Relaxed surfaces of Pt3CaO7 (R-3)

Miller indices refer to the conventional cell with roughly a = 8.2 Å, c = 14.8 Å. A slab's termination, or an adsorbate's site, needn't be the most stable one. Unless it was free, the lattice is the bulk crystal's, which may come from another functional.

A (0001) slab (4 Ca, 28 O and 12 Pt atoms), relaxed in r2SCAN:
44
Lattice="8.1644 0 0 -4.0822 7.0705 0 0 0 24.5938" pbc="T T F"
O -0.722 2.035 8.535
O 2.681 5.428 8.535
O -1.959 6.678 8.535
Ca 0 0 8.731
O 4.703 0.694 8.74
O 2.332 2.65 8.74
O 5.211 3.726 8.74
O 0 4.714 8.738
Pt 2.938 1.003 9.707
Pt 5.827 2.043 9.707
Pt 0.559 3.019 9.665
Pt 3.482 4.025 9.707
Pt -1.748 5.077 9.665
Pt 1.188 6.046 9.665
O 6.483 0.332 10.564
O 1.129 1.29 10.564
O 4.635 5.448 10.564
O 4.082 2.357 10.744
O -1.161 3.39 10.714
O 1.727 4.37 10.714
O -0.566 6.381 10.714
Ca 0 0 12.085
Ca 0 4.714 12.509
O 6.437 0.344 13.88
O 1.161 1.324 13.88
O 4.082 2.357 13.85
O 4.648 5.403 13.88
O -1.129 3.423 14.029
O 1.682 4.381 14.029
O -0.553 6.336 14.029
Pt 4.683 0.688 14.887
Pt -0.559 1.695 14.929
Pt 2.337 2.671 14.887
Pt 5.227 3.711 14.887
Pt 2.894 5.738 14.929
Pt -2.334 6.707 14.929
O 0 0 15.856
O 2.953 0.988 15.854
O 5.832 2.063 15.854
O 3.461 4.019 15.854
Ca 0 4.714 15.863
O 0.722 2.679 16.059
O -2.123 5.106 16.059
O 1.401 6.356 16.059
